Relaxed structures: amorphous SiO2/HfO2 with an oxide layer of 50% Al and 50% Th

Each slab has the added oxide between SiO2 below and HfO2 above. Learned potentials melted, quenched and relaxed it. DFT then relaxed only its middle, for up to 12 steps.

A slab (Al4Hf24O110Si24Th4), relaxed in r2SCAN:
166
Lattice="10.5 0 0 0 10.5 0 0 0 29" pbc="T T F"
O 9.739 0.756 5.211
O 1.187 9.284 5.34
O 9.006 8.667 5.538
O 8.738 3.546 5.638
O 8.251 6.157 5.622
Si 10.173 9.781 5.797
O 3.973 8.956 5.94
O 2.245 6.961 5.997
O 6.047 0.08 6.056
Si 9.345 2.083 6.121
O 5.645 2.652 6.147
O 3.972 4.904 6.146
O 6.487 8.022 6.209
Si 2.411 8.58 6.212
Si 8.047 7.609 6.336
Si 8.325 4.835 6.559
Si 5.438 9.182 6.615
O 3.032 2.526 6.665
O 0.265 2.458 6.787
Si 4.377 3.445 6.779
Si 6.451 1.424 6.859
Si 2.793 5.747 6.926
O 8.058 1.578 6.982
Si 1.647 2.975 7.42
O 1.712 4.614 7.397
O 6.914 4.845 7.406
O 10.213 9.863 7.418
O 9.506 5.06 7.672
O 2.159 9.079 7.748
O 8.411 7.379 7.944
O 3.34 6.514 8.238
O 4.755 3.789 8.339
O 0.404 7.352 8.341
O 5.422 9.258 8.258
O 5.941 1.275 8.392
Si 0.667 8.96 8.362
Si 9.608 6.411 8.57
O 1.731 2.239 8.849
Si 6.05 4.673 8.787
Si 6.101 10.392 9.205
O 5.587 6.116 9.37
O 7.732 10.271 9.475
Si 4.025 6.463 9.687
O 9.811 1.813 9.803
O 0.727 9.386 9.902
O 6.771 3.922 10
O 9.32 6.079 10.133
Si 0.859 2.272 10.207
Si 8.626 0.815 10.37
O 3.373 5.203 10.446
O 3.878 7.878 10.493
O 5.154 10.35 10.516
O 1.171 3.692 10.928
O 7.505 1.698 11.058
O 1.359 1.079 11.203
Si 0.594 10.161 11.287
Si 7.226 3.259 11.407
Si 4.653 9.028 11.354
O 9.459 10.373 11.451
Si 2.499 4.441 11.586
Si 8.867 5.604 11.64
O 8.662 3.978 11.741
O 6.067 8.402 11.809
O 7.398 6.219 12.027
O 3.425 3.387 12.431
O 3.829 9.708 12.573
O 6.285 3.192 12.691
O 2.154 5.588 12.657
O 9.927 6.028 12.743
O 0.949 9.404 12.662
Si 6.487 7.252 12.874
Th 4.617 1.658 13.587
O 8.08 0.789 13.691
O 5.192 6.741 13.69
Al 2.435 9.594 13.677
Th 9.159 9.464 13.899
O 7.36 8.053 14.015
O 2.434 0.802 14.199
Al 10.39 5.261 14.246
Th 3.446 5.162 14.414
O 1.182 4.11 14.634
Hf 8.179 2.479 14.781
O 2.403 8.299 14.812
O 8.94 4.467 15.032
O 10.167 1.732 15.114
O 6.196 2.213 15.086
O 3.56 2.959 15.105
O 5.239 10.281 15.296
O 10.452 6.661 15.38
Hf 1.614 2.264 15.471
Th 5.746 8.03 15.939
O 9.585 9.659 15.901
O 5.22 5.365 15.98
Al 1.417 7.49 15.992
O 2.385 6.018 16.385
O 8.156 1.598 16.574
Al 9.872 0.705 16.677
Hf 6.088 0.992 16.749
O 7.576 7.059 16.668
O 1.399 0.662 16.789
Hf 8.928 5.725 16.756
O 6.912 9.585 17.2
O 0.947 3.176 17.399
Si 5.193 4.623 17.412
O 1.232 8.5 17.444
O 5.916 3.123 17.499
O 4.08 8.52 17.572
O 4.296 0.929 17.821
O 3.686 4.001 17.757
O 8.011 4.461 17.846
Hf 1.841 4.925 18.018
Hf 2.66 10.09 17.963
O 0.01 6.063 18.143
O 9.786 0.812 18.466
O 5.253 5.925 18.454
O 6.92 1.012 18.889
Hf 7.512 2.949 19.058
Hf 7.548 9.638 19.065
Hf 0.537 2.151 19.208
Hf 3.966 2.457 19.18
Hf 4.206 7.416 19.249
Hf 0.636 7.702 19.207
O 2.319 1.075 19.332
O 2.393 6.403 19.268
O 9.367 8.743 19.599
O 9.421 3.312 19.744
O 2.237 3.598 19.705
O 5.867 8.763 19.702
O 2.381 8.892 19.681
O 5.716 3.465 19.837
O 0.574 2.303 21.359
O 4.099 2.304 21.361
O 7.587 2.301 21.365
O 0.589 7.553 21.357
O 4.109 7.555 21.355
O 7.599 7.552 21.36
O 4.094 10.082 21.548
O 0.591 4.829 21.557
O 4.097 4.83 21.558
O 7.593 4.832 21.563
O 0.59 10.081 21.55
O 7.593 10.082 21.557
Hf 2.341 3.723 21.842
Hf 9.339 3.716 21.848
Hf 2.343 8.972 21.834
Hf 5.845 8.968 21.838
Hf 9.341 8.967 21.841
Hf 5.844 3.717 21.851
Hf 0.586 1.054 22.942
Hf 4.091 1.053 22.943
Hf 7.589 1.054 22.95
Hf 0.595 6.306 22.943
Hf 4.1 6.308 22.942
Hf 7.597 6.308 22.949
O 2.333 2.353 23.309
O 5.838 2.35 23.327
O 9.332 2.351 23.326
O 2.35 7.606 23.306
O 5.85 7.604 23.318
O 9.345 7.603 23.32
O 2.346 5.166 23.366
O 5.844 5.162 23.374
O 9.348 5.16 23.372
O 2.34 10.413 23.36
O 5.836 10.408 23.366
O 9.341 10.408 23.368

A slab (Al4Hf24O110Si24Th4), relaxed in r2SCAN:
166
Lattice="10.5 0 0 0 10.5 0 0 0 29" pbc="T T F"
O 8.508 2.124 5.306
O 8 7.351 5.317
O 0.157 7.94 5.274
O 2.84 7.321 5.356
O 0.565 1.267 5.461
O 5.884 2.443 5.546
O 5.411 6.386 5.521
O 2.162 9.77 5.471
O 3.276 1.653 5.677
O 7.429 4.682 5.675
O 9.048 9.944 5.672
Si 9.534 1 5.939
Si 1.643 8.293 5.854
Si 9.2 8.319 5.923
Si 7.337 3.072 5.98
Si 6.974 6.236 5.993
Si 1.981 0.748 6.086
Si 3.934 6.487 6.216
O 3.195 5.057 6.441
Si 4.66 1.943 6.496
O 4.979 0.571 7.311
O 9.583 1.3 7.543
O 9.196 7.953 7.526
O 1.437 8.235 7.451
O 7.467 2.858 7.588
O 4.41 3.12 7.585
O 7.012 6.582 7.594
O 1.915 0.639 7.732
Si 3.121 4.091 7.729
O 4.149 7.168 7.657
O 1.792 3.168 7.861
O 7.395 0.229 8.158
Si 8.22 1.629 8.346
Si 5.835 0.018 8.564
Si 8.152 7.243 8.554
O 5.502 8.995 8.72
Si 1.863 1.843 8.823
Si 4.303 8.006 9.001
O 3.515 4.743 9.137
Si 1.588 8.289 9.079
O 3.04 9.01 9.31
O 8.924 6.103 9.498
O 7.523 8.212 9.624
O 0.347 9.133 9.698
O 8.44 2.058 9.84
O 5.559 0.881 9.921
O 0.638 1.747 9.904
O 3.001 2.316 9.921
O 1.838 6.908 9.962
O 4.452 6.964 10.22
Si 3.601 3.774 10.445
Si 3.07 6.56 11.048
Si 8.745 5.673 11.074
O 4.91 3.184 11.191
O 7.895 4.276 11.162
Si 7.514 8.359 11.229
Si 10.287 9.282 11.227
Si 8.167 2.698 11.273
Si 5.448 1.627 11.362
O 8.682 9.485 11.395
Si 0.522 1.688 11.52
O 3.04 4.936 11.472
O 7.949 6.888 11.815
O 6.112 8.831 11.815
O 0.39 0.131 11.928
O 10.095 5.299 11.906
O 6.953 1.902 11.971
O 9.561 2.319 12.068
O 0.283 8.064 12.082
O 4.556 0.825 12.427
O 3.233 7.462 12.374
O 1.562 2.258 12.587
Th 4.454 9.166 13.208
Si 10.466 5.244 13.495
Al 0.22 8.247 13.803
O 1.473 4.725 13.853
Th 2.888 3.08 14.309
O 10.289 6.641 14.282
O 1.724 8.998 14.304
O 9.401 9.349 14.335
O 9.634 4.169 14.437
Th 9.805 1.409 14.546
O 6.358 9.112 14.577
O 3.212 0.979 15.248
Al 8.024 8.706 15.201
O 3.991 4.582 15.441
O 8.008 1.683 15.505
O 4.121 8.716 15.673
O 0.841 2.805 15.831
Al 0.232 4.525 15.882
O 7.715 7.129 15.941
Hf 2.328 9.815 15.95
O 0.466 0.286 16.19
Al 5.788 9.285 16.274
O 1.496 5.729 16.426
O 7.691 9.776 16.607
Th 3.822 6.334 16.704
O 5.479 0.167 17.381
Hf 7.521 1.199 17.397
O 9.826 4.896 17.375
O 2.072 8.222 17.509
O 5.797 8.117 17.655
Hf 0.809 1.568 17.757
O 9.334 2.167 17.846
O 5.994 2.596 17.801
O 2.524 2.817 17.829
Hf 7.426 6.817 17.835
O 2.579 0.282 17.855
O 5.68 5.507 17.9
O 9.428 7.688 17.998
Hf 0.659 6.578 18.091
Hf 4.186 1.597 18.197
O 2.845 5.81 18.639
O 0.371 10.453 19.015
O 7.693 0 19.123
O 7.856 5.234 19.128
Hf 9.399 3.884 19.157
Hf 6.146 4.048 19.24
Hf 9.316 9.232 19.308
Hf 2.373 9.277 19.283
Hf 5.801 9.393 19.308
Hf 2.282 4.103 19.385
O 0.52 5.216 19.566
O 4.303 0.309 19.686
O 0.681 2.7 19.674
O 4.214 3.119 19.715
O 7.484 8.013 19.714
O 4.092 8.218 19.742
O 7.679 2.815 19.797
O 0.756 8.018 19.789
O 2.402 3.968 21.412
O 5.899 3.975 21.41
O 9.401 3.969 21.407
O 2.403 9.217 21.411
O 5.9 9.224 21.408
O 9.397 9.22 21.408
O 2.4 1.439 21.604
O 5.899 1.447 21.602
O 9.401 1.442 21.604
O 2.4 6.689 21.605
O 5.9 6.697 21.608
O 9.4 6.692 21.599
Hf 0.651 2.556 21.893
Hf 4.149 2.56 21.893
Hf 7.651 2.561 21.891
Hf 0.651 7.806 21.89
Hf 4.149 7.809 21.895
Hf 7.651 7.811 21.891
Hf 2.399 5.22 22.997
Hf 5.899 5.223 22.996
Hf 9.399 5.222 22.991
Hf 2.399 10.47 22.995
Hf 5.899 10.474 22.992
Hf 9.399 10.471 22.993
O 0.65 1.118 23.423
O 4.149 1.119 23.419
O 7.649 1.121 23.417
O 0.65 3.926 23.365
O 4.151 3.928 23.368
O 7.65 3.928 23.364
O 0.647 6.369 23.419
O 4.148 6.369 23.423
O 7.653 6.371 23.418
O 0.648 9.176 23.362
O 4.151 9.178 23.368
O 7.65 9.178 23.366

A slab (Al4Hf24O110Si24Th4), relaxed in r2SCAN:
166
Lattice="10.5 0 0 0 10.5 0 0 0 29" pbc="T T F"
O 2.934 7.616 5.043
O 2.021 5.082 5.197
O 2.283 10.496 5.412
O 10.009 3.853 5.562
O 4.697 5.555 5.601
Si 3.159 6.142 5.727
O 1.854 2.555 5.817
O 7.084 4.106 5.818
Si 2.674 8.983 5.925
Si 1.091 3.98 5.995
O 6.705 0.15 6.176
Si 2.622 1.268 6.395
O 4.266 1.364 6.383
Si 8.585 3.684 6.409
O 9.384 10.019 6.372
Si 6.032 5.204 6.492
O 4.204 9.258 6.503
O 6.965 6.523 6.745
Si 5.177 0.056 6.782
O 8.49 2.088 6.752
O 1.292 8.655 6.757
Si 8.154 0.487 6.903
O 9.471 7.399 6.975
Si 10.236 8.835 7.168
O 2.877 6.383 7.314
O 1.141 4.42 7.562
O 8.774 4.814 7.589
Si 8.352 6.4 7.608
O 2.164 1.002 7.955
O 5.543 4.683 7.965
O 5.476 10.496 8.345
Si 2.068 5.465 8.378
O 8.065 0.122 8.481
O 3.778 2.84 8.647
O 10.206 9.215 8.749
O 8.093 6.823 9.143
Si 4.546 4.16 9.212
O 0.946 6.268 9.207
Si 2.843 1.678 9.27
O 3.238 5.111 9.425
Si 9.127 10.12 9.554
Si 5.255 0.076 9.951
O 3.827 0.814 10.195
O 1.592 2 10.24
O 9.727 0.833 10.422
Si 8.509 7.498 10.523
O 4.88 9.055 10.453
O 8.369 9.102 10.55
O 5.097 3.888 10.709
Si 0.866 6.327 10.813
O 6.393 0.692 10.913
O 9.936 7.072 11.12
Si 0.685 1.001 11.158
O 1.27 9.986 11.235
O 1.977 7.409 11.285
O 0.95 4.929 11.561
O 7.555 7.05 11.714
Si 4.638 8.668 11.98
O 4.981 7.084 12.074
Si 1.64 8.72 12.162
Al 4.955 3.923 12.469
O 0.528 1.653 12.587
Si 6.383 6.639 12.703
O 3.174 9.05 12.723
O 6.386 5 12.785
Th 7.309 0.696 13.016
O 5.524 9.483 13.048
O 8.501 2.884 13.142
O 3.653 4.721 13.331
O 0.597 8.376 13.31
Th 0.406 3.725 13.359
O 8.477 9.488 13.524
O 5.435 2.537 13.552
Al 7.855 4.415 13.614
O 9.225 5.534 13.564
Hf 9.283 7.689 13.813
O 6.962 7.127 14.138
O 4.1 7.193 14.544
O 3.522 1.053 14.634
Si 3.343 5.74 14.558
O 1.713 5.797 14.738
Hf 4.036 9.521 14.741
Si 4.948 1.813 14.986
O 5.92 0.47 15.111
O 1.26 2.879 15.145
O 7.264 4.364 15.288
O 9.699 7.495 15.688
O 2.412 9.501 15.824
O 8.703 2.004 15.901
O 4.034 5.184 15.964
Si 8.339 3.546 16.181
Th 6.001 6.74 16.196
O 4.879 2.603 16.374
Hf 0.592 6.152 16.401
O 4.84 8.685 16.419
Th 1.869 1.28 16.457
O 9.529 4.653 16.486
O 7.215 8.774 17
O 4.181 0.328 17.392
Al 5.862 9.942 17.369
O 1.92 7.298 17.54
O 7.799 3.397 17.729
O 1.49 4.792 17.653
Hf 8.584 1.39 17.944
Hf 3.607 4.69 17.914
Hf 3.195 8.907 17.911
O 9.555 10.156 17.868
O 0.116 2.239 18.012
O 2.887 2.704 18.09
O 4.756 6.46 18.138
O 9.956 6.622 18.147
O 6.612 0.866 18.194
Al 4.69 1.896 18.192
O 7.399 6.494 18.262
Hf 8.758 8.35 18.263
O 1.778 10.202 18.272
Hf 8.735 4.986 18.568
O 5.127 3.606 18.84
O 5.2 9.108 18.972
Hf 1.196 3.336 19.343
Hf 1.157 6.775 19.471
O 0.062 8.449 19.603
Hf 5.92 7.227 19.688
Hf 0.39 10.466 19.72
O 2.598 5.01 19.772
O 2.879 8.048 19.849
O 9.198 1.315 19.9
O 10.263 4.852 19.917
O 7.626 8.798 19.859
O 4.507 1.281 19.968
O 1.645 1.533 20.133
O 7.648 4.35 20.119
Hf 5.81 10.381 20.726
Hf 5.81 3.576 20.765
O 5.017 5.622 20.802
O 6.735 1.825 21.159
O 7.348 6.726 21.186
O 5.319 8.234 21.416
O 1.791 10.043 21.414
O 1.427 3.398 21.54
O 9.802 10.018 21.538
O 1.645 6.658 21.554
Hf 3.003 1.406 21.676
Hf 8.609 1.263 21.828
O 4.051 3.225 21.829
Hf 8.642 5.086 21.794
O 9.688 6.876 21.792
Hf 2.946 5.019 21.854
Hf 3.234 8.443 21.863
O 9.297 3.182 22.033
O 4.23 10.367 22.101
Hf 8.305 8.386 22.199
O 7.301 10.179 22.197
O 6.733 4.599 22.573
Hf 5.859 6.463 22.652
O 3.864 6.609 22.914
Hf 0.61 10.116 23.127
Hf 0.434 3.231 23.233
O 1.822 1.448 23.339
Hf 0.548 6.769 23.253
O 9.818 1.266 23.521
O 1.903 8.494 23.493
O 1.815 4.873 23.562
O 9.838 5.057 23.574
O 7.135 7.589 23.604
O 9.876 8.526 23.678

A slab (Al4Hf24O110Si24Th4), relaxed in r2SCAN:
166
Lattice="10.5 0 0 0 10.5 0 0 0 29" pbc="T T F"
O 0.076 7.246 5.14
O 2.615 6.814 5.316
O 3.907 4.44 5.721
O 7.717 6.801 5.669
O 5.443 2.107 5.807
O 1.752 9.341 5.782
O 6.523 4.466 5.858
Si 1.427 7.761 5.892
O 3.986 0.092 5.966
O 5.176 6.732 5.958
Si 3.738 6.014 6.149
Si 9.23 7.217 6.069
O 6.92 10.473 6.152
Si 5.208 3.607 6.284
O 9.103 8.836 6.255
Si 6.545 5.991 6.425
Si 5.449 0.635 6.486
Si 2.524 10.424 6.714
O 1.488 1.186 6.94
Si 8.323 10.082 6.923
O 9.348 0.839 7.125
O 9.539 5.99 7.113
O 10.342 3.313 7.154
O 1.266 7.563 7.508
Si 0.108 1.765 7.634
O 3.376 6.123 7.734
O 5.057 3.62 7.9
Si 10.142 4.735 7.934
O 5.37 0.556 8.105
O 6.45 5.825 8.076
O 2.964 9.984 8.233
O 7.96 9.428 8.349
O 1.083 5.178 8.545
Si 2.001 6.512 8.505
Si 5.653 4.68 8.963
Si 4.172 0.146 9.111
O 0.344 1.811 9.232
O 9.143 4.45 9.172
Si 6.839 9.419 9.644
O 5.148 9.426 9.71
O 4.459 5.376 9.853
O 2.233 7.309 9.886
O 3.696 1.223 10.145
O 6.434 3.854 10.139
O 7.163 0.317 10.45
O 7.174 8.181 10.604
Si 9.429 4.716 10.724
Si 0.194 1.919 10.827
O 10.255 6.066 10.994
O 3.06 3.488 11.115
O 9.596 0.834 11.287
O 10.253 3.412 11.319
Si 3.913 4.838 11.264
Si 3.119 1.924 11.472
Si 2.432 7.367 11.482
O 1.55 1.436 11.595
O 8.113 4.929 11.617
Si 7.996 0.898 11.69
Si 6.807 3.897 11.822
O 7.525 2.409 11.947
O 2.897 5.884 11.932
O 3.385 8.498 12.113
O 5.223 4.569 12.226
O 1.084 7.769 12.295
Si 10.232 6.851 12.428
O 9.188 8.034 12.631
O 4.018 1.635 12.748
Th 6.988 8.437 12.809
O 7.919 10.495 13.013
O 5.098 6.991 13.131
O 6.976 4.119 13.575
O 10.331 5.78 13.639
Si 4.008 8.144 13.625
Th 0.285 10.107 13.628
Al 5.845 5.503 13.85
O 10.118 1.647 13.932
O 4.936 9.448 13.938
Th 9.208 3.591 14.211
O 7.255 6.717 14.3
O 2.332 10.356 14.334
Hf 4.027 0.857 14.561
O 3.094 7.483 14.761
O 10.355 8.663 15.172
O 5.93 1.084 15.487
O 5.244 5.423 15.505
O 3.063 2.305 15.556
Th 0.452 6.606 15.846
O 0.259 3.777 15.878
O 2.384 5.36 15.993
O 8.262 2.563 16.115
O 8.782 5.347 16.053
Al 3.839 6.497 16.216
Hf 6.968 6.474 16.278
O 5.298 7.779 16.444
Si 7.04 1.544 16.546
Hf 2.159 3.509 16.76
O 7.673 0.348 17.543
O 2.979 7.789 17.519
Hf 9.445 3.948 17.587
O 7.792 7.797 17.581
O 6.295 2.409 17.73
Al 4.574 8.727 17.741
O 0.235 8.033 17.813
O 0.186 5.486 17.915
O 4.007 5.538 17.895
O 6.947 5.257 17.975
O 0.692 2.828 18.149
O 3.511 10.161 18.076
O 0.396 10.396 18.164
O 3.519 2.88 18.262
Al 1.82 9.136 18.259
Hf 9.075 9.303 18.251
Hf 5.279 4.09 18.526
O 8.818 2.682 19.096
O 5.286 7.924 19.157
Hf 3.86 1.279 19.47
Hf 0.127 1.432 19.457
Hf 7.126 1.515 19.5
Hf 0.215 6.737 19.522
Hf 3.516 6.755 19.497
Hf 7.244 6.76 19.472
O 1.911 8.149 19.753
O 8.939 8.08 19.785
O 5.555 0.209 19.898
O 8.896 0.233 19.892
O 8.911 5.545 19.909
O 1.982 0.724 20.003
O 5.489 2.754 20.003
O 1.921 5.549 19.987
O 5.44 5.509 20.027
O 0.204 1.444 21.626
O 3.695 1.443 21.625
O 7.201 1.439 21.623
O 0.207 6.691 21.607
O 3.69 6.691 21.608
O 7.201 6.685 21.605
O 0.202 4.161 21.818
O 3.702 4.162 21.819
O 7.202 4.157 21.809
O 0.205 9.415 21.808
O 3.701 9.416 21.809
O 7.202 9.411 21.802
Hf 1.952 0.035 22.106
Hf 5.453 0.029 22.101
Hf 8.954 0.028 22.102
Hf 1.952 5.279 22.097
Hf 5.453 5.273 22.092
Hf 8.952 5.272 22.092
Hf 0.202 2.692 23.213
Hf 3.702 2.692 23.212
Hf 7.202 2.69 23.209
Hf 0.204 7.939 23.193
Hf 3.7 7.94 23.194
Hf 7.203 7.937 23.188
O 1.951 1.396 23.588
O 5.452 1.393 23.578
O 8.952 1.391 23.581
O 1.952 3.841 23.631
O 5.455 3.838 23.631
O 8.949 3.837 23.63
O 1.951 6.646 23.572
O 5.45 6.644 23.559
O 8.954 6.641 23.56
O 1.952 9.089 23.625
O 5.454 9.085 23.62
O 8.951 9.082 23.618

A slab (Al4Hf24O110Si24Th4), relaxed in r2SCAN:
166
Lattice="10.5 0 0 0 10.5 0 0 0 29" pbc="T T F"
O 3.287 2.171 5.238
O 3.533 9.895 5.183
O 1.272 0.677 5.271
O 3.229 7.18 5.532
O 9.991 2.781 5.625
O 2.45 4.68 5.749
Si 2.821 0.724 5.786
O 5.011 3.895 5.926
O 9.232 0.253 5.975
Si 0.002 1.269 6.032
O 7.404 2.807 6.082
Si 3.462 3.5 6.145
Si 3.416 8.642 6.213
Si 2.376 6.126 6.443
Si 8.826 3.444 6.553
O 0.836 6.633 6.605
O 8.62 5.064 6.652
Si 6.089 3.212 6.93
O 1.993 8.897 7.009
O 4.726 8.61 7.146
O 7.237 9.408 7.1
O 6.768 6.92 7.346
Si 8.752 9.887 7.274
O 3.221 0.674 7.392
O 9.786 8.64 7.447
Si 0.744 7.982 7.536
O 0.48 1.343 7.592
O 3.233 3.182 7.745
O 5.498 1.942 7.752
Si 7.53 5.58 7.768
Si 6.188 8.374 7.764
O 6.457 4.384 7.981
O 3.021 6.167 7.958
O 9.069 2.975 8.095
Si 3.953 1.817 8.294
O 8.807 0.345 8.593
Si 9.789 1.639 8.652
O 1.062 7.513 9.065
O 8.246 5.915 9.168
Si 2.516 6.838 9.365
O 6.043 8.593 9.377
O 3.516 8.036 9.741
O 3.928 1.701 9.864
O 0.014 1.65 10.088
Si 4.835 8.563 10.471
O 2.497 5.807 10.601
Si 8.119 5.516 10.704
O 8.924 4.125 10.93
O 4.482 9.994 11.126
O 6.583 5.349 11.24
Si 3.782 0.942 11.275
O 2.201 0.935 11.595
Si 0.619 1.353 11.569
O 8.742 6.736 11.585
O 5.239 7.583 11.69
O 0.382 5.356 12.09
Si 1.969 5.695 12.142
Si 9.966 4.049 12.16
O 0.421 2.791 12.3
O 4.618 1.735 12.432
Si 5.864 6.264 12.362
O 10.324 0.327 12.474
O 2.626 4.435 12.906
O 7.361 1.279 12.951
O 2.052 7.083 12.974
Si 8.525 7.364 13.053
O 8.601 8.908 13.134
O 4.945 5.574 13.445
Si 5.87 1.421 13.464
O 8.993 4.139 13.491
O 7.017 6.828 13.451
Th 8.979 0.285 14.204
O 9.493 6.637 14.232
O 5.46 0.074 14.3
O 5.757 2.688 14.533
Th 3.704 4.021 14.725
Si 9.288 5.085 14.759
Th 1.401 7.449 15.05
O 0.2 9.444 15.197
O 0.371 1.613 15.417
O 0.174 4.65 15.468
O 3.177 6.084 15.469
Th 5.74 6.896 15.604
Al 6.84 3.456 15.8
O 8.044 4.938 15.801
O 2.694 9.443 15.84
Al 1.309 0.154 15.893
O 8.047 2.072 15.884
O 5.503 4.713 15.925
O 7.535 8.503 15.901
Hf 4.657 0.019 16.083
O 3.309 1.575 16.075
Al 0.146 3.086 16.327
O 4.827 8.599 16.702
O 6.261 0.49 17.371
O 1.413 7.396 17.389
O 1.427 3.197 17.519
O 1.324 0.27 17.656
O 9.457 3.393 17.713
O 6.854 3.46 17.686
O 6.801 6.69 17.685
Hf 8.145 8.516 17.723
O 9.358 6.849 17.802
O 9.091 10.371 17.81
Hf 8.032 1.626 17.92
O 3.931 3.634 18.019
Hf 2.998 8.567 17.965
Hf 8.172 5.148 18.145
O 3.945 6.691 18.064
O 3.841 10.491 18.127
Hf 2.842 1.815 18.162
Al 3.172 5.165 18.538
O 1.554 5.249 19.218
Hf 0.375 7.056 19.214
O 6.73 8.791 19.164
Hf 0.338 3.424 19.336
Hf 5.565 6.957 19.348
Hf 0.196 10.443 19.307
Hf 5.526 10.485 19.309
Hf 5.578 3.434 19.355
O 1.56 8.766 19.473
O 6.767 1.676 19.551
O 6.797 5.153 19.619
O 9.467 1.714 19.677
O 1.505 1.763 19.695
O 9.521 5.13 19.741
O 9.539 8.664 19.73
O 4.26 1.775 19.776
O 4.293 8.635 19.762
O 4.313 5.175 19.902
O 5.425 3.448 21.442
O 5.425 6.95 21.438
O 5.424 10.451 21.441
O 0.177 3.443 21.458
O 0.177 6.945 21.459
O 0.175 10.441 21.456
O 2.899 3.448 21.64
O 8.151 3.451 21.647
O 2.896 6.948 21.635
O 8.153 6.953 21.647
O 2.897 10.445 21.637
O 8.149 10.454 21.648
Hf 4.016 1.698 21.923
Hf 9.267 1.701 21.942
Hf 4.015 5.2 21.922
Hf 9.268 5.201 21.943
Hf 4.015 8.698 21.92
Hf 9.267 8.704 21.941
Hf 1.436 3.445 23.037
Hf 6.677 3.452 23.03
Hf 1.435 6.946 23.037
Hf 6.677 6.953 23.027
Hf 1.435 10.444 23.035
Hf 6.676 10.453 23.03
O 0.144 1.695 23.411
O 5.386 1.704 23.398
O 0.14 5.193 23.415
O 5.384 5.205 23.396
O 0.14 8.701 23.414
O 5.384 8.702 23.394
O 2.586 1.694 23.454
O 7.827 1.704 23.465
O 2.583 5.199 23.455
O 7.824 5.203 23.459
O 2.584 8.693 23.455
O 7.824 8.704 23.46
